Relaxed structures: Sr2GaSn

In Sr2GaSn, every Sr atom was replaced by Ca, Ba or La. Each began in the structure of Sr2GaSn, and the atoms and the lattice relaxed within its symmetry.

Sr2GaSn (Amm2), relaxed in PBEsol:
{"group": "Amm2", "cell": {"a": 4.455, "b": 4.791, "c": 11.969}, "sites": [["Ga", "2a", 0, 0, 0.2877], ["Sn", "2b", 0.5, 0, 0.4287], ["Sr", "2a", 0, 0, 0.0007], ["Sr", "2b", 0.5, 0, 0.7204]]}

Ca2GaSn (Amm2), relaxed in r2SCAN:
{"group": "Amm2", "cell": {"a": 4.346, "b": 4.591, "c": 11.362}, "sites": [["Ca", "2a", 0, 0, 0.0002], ["Ca", "2b", 0.5, 0, 0.7218], ["Ga", "2a", 0, 0, 0.2827], ["Sn", "2b", 0.5, 0, 0.4327]]}

Ba2GaSn (Amm2), relaxed in PBEsol:
{"group": "Amm2", "cell": {"a": 4.549, "b": 5.039, "c": 12.619}, "sites": [["Ba", "2a", 0, 0, 0.0011], ["Ba", "2b", 0.5, 0, 0.7199], ["Ga", "2a", 0, 0, 0.2929], ["Sn", "2b", 0.5, 0, 0.4235]]}

La2GaSn (Amm2), relaxed in PBEsol:
{"group": "Amm2", "cell": {"a": 4.275, "b": 4.641, "c": 11.706}, "sites": [["Ga", "2a", 0, 0, 0.2805], ["La", "2a", 0, 0, 0.0041], ["La", "2b", 0.5, 0, 0.7205], ["Sn", "2b", 0.5, 0, 0.4323]]}

La2GaSn (Amm2), held on the lattice of Sr2GaSn, relaxed in r2SCAN:
{"group": "Amm2", "cell": {"a": 4.5, "b": 4.862, "c": 12.081}, "sites": [["Ga", "2a", 0, 0, 0.2795], ["La", "2a", 0, 0, 0.9988], ["La", "2b", 0.5, 0, 0.7255], ["Sn", "2b", 0.5, 0, 0.4336]]}

La2GaSn (Amm2), held on the lattice of Sr2GaSn, relaxed in PBEsol:
{"group": "Amm2", "cell": {"a": 4.455, "b": 4.791, "c": 11.969}, "sites": [["Ga", "2a", 0, 0, 0.2799], ["La", "2a", 0, 0, 0.9997], ["La", "2b", 0.5, 0, 0.7244], ["Sn", "2b", 0.5, 0, 0.4334]]}
